Relaxed structures from a DFT study of Mo (Im-3m); in tension along [211]

They can include metastable forms, forms that only their symmetry keeps from distorting, and reference structures, such as a clean host or a free molecule. Many lattices were held, and may come from another functional.

The crystal (Mo), relaxed in r2SCAN with its tensile strain held at 1% and its other strains free:
{"group": "C2/m", "cell": {"a": 3.165, "b": 4.444, "c": 2.719, "beta": 124.8}, "sites": [["Mo", "2a", 0, 0, 0]]}

The crystal (Mo), relaxed in r2SCAN with its tensile strain held at 2.5% and its other strains free:
{"group": "C2/m", "cell": {"a": 3.185, "b": 4.426, "c": 2.706, "beta": 124.09}, "sites": [["Mo", "2a", 0, 0, 0]]}

The crystal (Mo), relaxed in r2SCAN with its tensile strain held at 5% and its other strains free:
{"group": "C2/m", "cell": {"a": 3.219, "b": 4.391, "c": 2.689, "beta": 122.94}, "sites": [["Mo", "2a", 0, 0, 0]]}

The crystal (Mo), relaxed in r2SCAN with its tensile strain held at 7.5% and its other strains free:
{"group": "C2/m", "cell": {"a": 3.255, "b": 4.354, "c": 2.674, "beta": 121.82}, "sites": [["Mo", "2a", 0, 0, 0]]}

The crystal (Mo), relaxed in r2SCAN with its tensile strain held at 10% and its other strains free:
{"group": "C2/m", "cell": {"a": 3.291, "b": 4.315, "c": 2.662, "beta": 120.74}, "sites": [["Mo", "2a", 0, 0, 0]]}

The crystal (Mo), relaxed in r2SCAN with its tensile strain held at 12.5% and its other strains free:
{"group": "C2/m", "cell": {"a": 3.333, "b": 4.274, "c": 2.65, "beta": 119.79}, "sites": [["Mo", "2a", 0, 0, 0]]}

The crystal (Mo), relaxed in r2SCAN with its tensile strain held at 15% and its other strains free:
{"group": "C2/m", "cell": {"a": 3.382, "b": 4.23, "c": 2.641, "beta": 119.04}, "sites": [["Mo", "2a", 0, 0, 0]]}

The crystal (Mo), relaxed in r2SCAN with its tensile strain held at 17.5% and its other strains free:
{"group": "C2/m", "cell": {"a": 3.441, "b": 4.186, "c": 2.634, "beta": 118.59}, "sites": [["Mo", "2a", 0, 0, 0]]}

The crystal (Mo), relaxed in r2SCAN with its tensile strain held at 22.5% and its other strains free:
{"group": "C2/m", "cell": {"a": 3.632, "b": 4.018, "c": 2.645, "beta": 119.81}, "sites": [["Mo", "2a", 0, 0, 0]]}

The crystal (Mo), relaxed in r2SCAN with its tensile strain held at 21.25% and its other strains free:
{"group": "C2/m", "cell": {"a": 3.562, "b": 4.09, "c": 2.632, "beta": 118.84}, "sites": [["Mo", "2a", 0, 0, 0]]}

The crystal (Mo), relaxed in r2SCAN with its tensile strain held at 20% and its other strains free:
{"group": "C2/m", "cell": {"a": 3.517, "b": 4.124, "c": 2.632, "beta": 118.64}, "sites": [["Mo", "2a", 0, 0, 0]]}

The crystal (Mo), relaxed in PBEsol with its tensile strain held at 1% and its other strains free:
{"group": "C2/m", "cell": {"a": 3.144, "b": 4.415, "c": 2.702, "beta": 124.81}, "sites": [["Mo", "2a", 0, 0, 0]]}

The crystal (Mo), relaxed in PBEsol with its tensile strain held at 2.5% and its other strains free:
{"group": "C2/m", "cell": {"a": 3.165, "b": 4.397, "c": 2.688, "beta": 124.13}, "sites": [["Mo", "2a", 0, 0, 0]]}

The crystal (Mo), relaxed in PBEsol with its tensile strain held at 5% and its other strains free:
{"group": "C2/m", "cell": {"a": 3.2, "b": 4.363, "c": 2.67, "beta": 123.0}, "sites": [["Mo", "2a", 0, 0, 0]]}

The crystal (Mo), relaxed in PBEsol with its tensile strain held at 7.5% and its other strains free:
{"group": "C2/m", "cell": {"a": 3.235, "b": 4.325, "c": 2.656, "beta": 121.89}, "sites": [["Mo", "2a", 0, 0, 0]]}

The crystal (Mo), relaxed in PBEsol with its tensile strain held at 10% and its other strains free:
{"group": "C2/m", "cell": {"a": 3.275, "b": 4.288, "c": 2.643, "beta": 120.88}, "sites": [["Mo", "2a", 0, 0, 0]]}

The crystal (Mo), relaxed in PBEsol with its tensile strain held at 12.5% and its other strains free:
{"group": "C2/m", "cell": {"a": 3.319, "b": 4.246, "c": 2.631, "beta": 120.0}, "sites": [["Mo", "2a", 0, 0, 0]]}

The crystal (Mo), relaxed in PBEsol with its tensile strain held at 15% and its other strains free:
{"group": "C2/m", "cell": {"a": 3.37, "b": 4.201, "c": 2.623, "beta": 119.33}, "sites": [["Mo", "2a", 0, 0, 0]]}

The crystal (Mo), relaxed in PBEsol with its tensile strain held at 17.5% and its other strains free:
{"group": "C2/m", "cell": {"a": 3.43, "b": 4.153, "c": 2.617, "beta": 118.94}, "sites": [["Mo", "2a", 0, 0, 0]]}

The crystal (Mo), relaxed in PBEsol with its tensile strain held at 22.5% and its other strains free:
{"group": "C2/m", "cell": {"a": 3.638, "b": 3.982, "c": 2.627, "beta": 120.67}, "sites": [["Mo", "2a", 0, 0, 0]]}

The crystal (Mo), relaxed in PBEsol with its tensile strain held at 21.25% and its other strains free:
{"group": "C2/m", "cell": {"a": 3.564, "b": 4.047, "c": 2.616, "beta": 119.58}, "sites": [["Mo", "2a", 0, 0, 0]]}

The crystal (Mo), relaxed in PBEsol with its tensile strain held at 20% and its other strains free:
{"group": "C2/m", "cell": {"a": 3.513, "b": 4.091, "c": 2.614, "beta": 119.18}, "sites": [["Mo", "2a", 0, 0, 0]]}

The crystal (Mo), relaxed in PBEsol with its tensile strain held at 19.11% and its other strains free:
{"group": "C2/m", "cell": {"a": 3.479, "b": 4.116, "c": 2.614, "beta": 118.97}, "sites": [["Mo", "2a", 0, 0, 0]]}

The crystal (Mo), relaxed in RPBE with its tensile strain held at 1% and its other strains free:
{"group": "C2/m", "cell": {"a": 3.19, "b": 4.479, "c": 2.741, "beta": 124.81}, "sites": [["Mo", "2a", 0, 0, 0]]}

The crystal (Mo), relaxed in RPBE with its tensile strain held at 2.5% and its other strains free:
{"group": "C2/m", "cell": {"a": 3.21, "b": 4.46, "c": 2.727, "beta": 124.13}, "sites": [["Mo", "2a", 0, 0, 0]]}

The crystal (Mo), relaxed in RPBE with its tensile strain held at 5% and its other strains free:
{"group": "C2/m", "cell": {"a": 3.246, "b": 4.426, "c": 2.71, "beta": 123.0}, "sites": [["Mo", "2a", 0, 0, 0]]}

The crystal (Mo), relaxed in RPBE with its tensile strain held at 7.5% and its other strains free:
{"group": "C2/m", "cell": {"a": 3.282, "b": 4.388, "c": 2.696, "beta": 121.89}, "sites": [["Mo", "2a", 0, 0, 0]]}

The crystal (Mo), relaxed in RPBE with its tensile strain held at 10% and its other strains free:
{"group": "C2/m", "cell": {"a": 3.322, "b": 4.351, "c": 2.682, "beta": 120.9}, "sites": [["Mo", "2a", 0, 0, 0]]}

The crystal (Mo), relaxed in RPBE with its tensile strain held at 12.5% and its other strains free:
{"group": "C2/m", "cell": {"a": 3.368, "b": 4.313, "c": 2.67, "beta": 120.03}, "sites": [["Mo", "2a", 0, 0, 0]]}

The crystal (Mo), relaxed in RPBE with its tensile strain held at 15% and its other strains free:
{"group": "C2/m", "cell": {"a": 3.418, "b": 4.266, "c": 2.662, "beta": 119.33}, "sites": [["Mo", "2a", 0, 0, 0]]}

The crystal (Mo), relaxed in RPBE with its tensile strain held at 17.5% and its other strains free:
{"group": "C2/m", "cell": {"a": 3.48, "b": 4.218, "c": 2.656, "beta": 118.95}, "sites": [["Mo", "2a", 0, 0, 0]]}

The crystal (Mo), relaxed in RPBE with its tensile strain held at 22.5% and its other strains free:
{"group": "C2/m", "cell": {"a": 3.691, "b": 4.045, "c": 2.667, "beta": 120.67}, "sites": [["Mo", "2a", 0, 0, 0]]}

The crystal (Mo), relaxed in RPBE with its tensile strain held at 21.25% and its other strains free:
{"group": "C2/m", "cell": {"a": 3.614, "b": 4.114, "c": 2.655, "beta": 119.57}, "sites": [["Mo", "2a", 0, 0, 0]]}

The crystal (Mo), relaxed in RPBE with its tensile strain held at 20% and its other strains free:
{"group": "C2/m", "cell": {"a": 3.563, "b": 4.156, "c": 2.653, "beta": 119.17}, "sites": [["Mo", "2a", 0, 0, 0]]}

The crystal (Mo), relaxed in RPBE with its tensile strain held at 19.15% and its other strains free:
{"group": "C2/m", "cell": {"a": 3.533, "b": 4.179, "c": 2.653, "beta": 119.03}, "sites": [["Mo", "2a", 0, 0, 0]]}
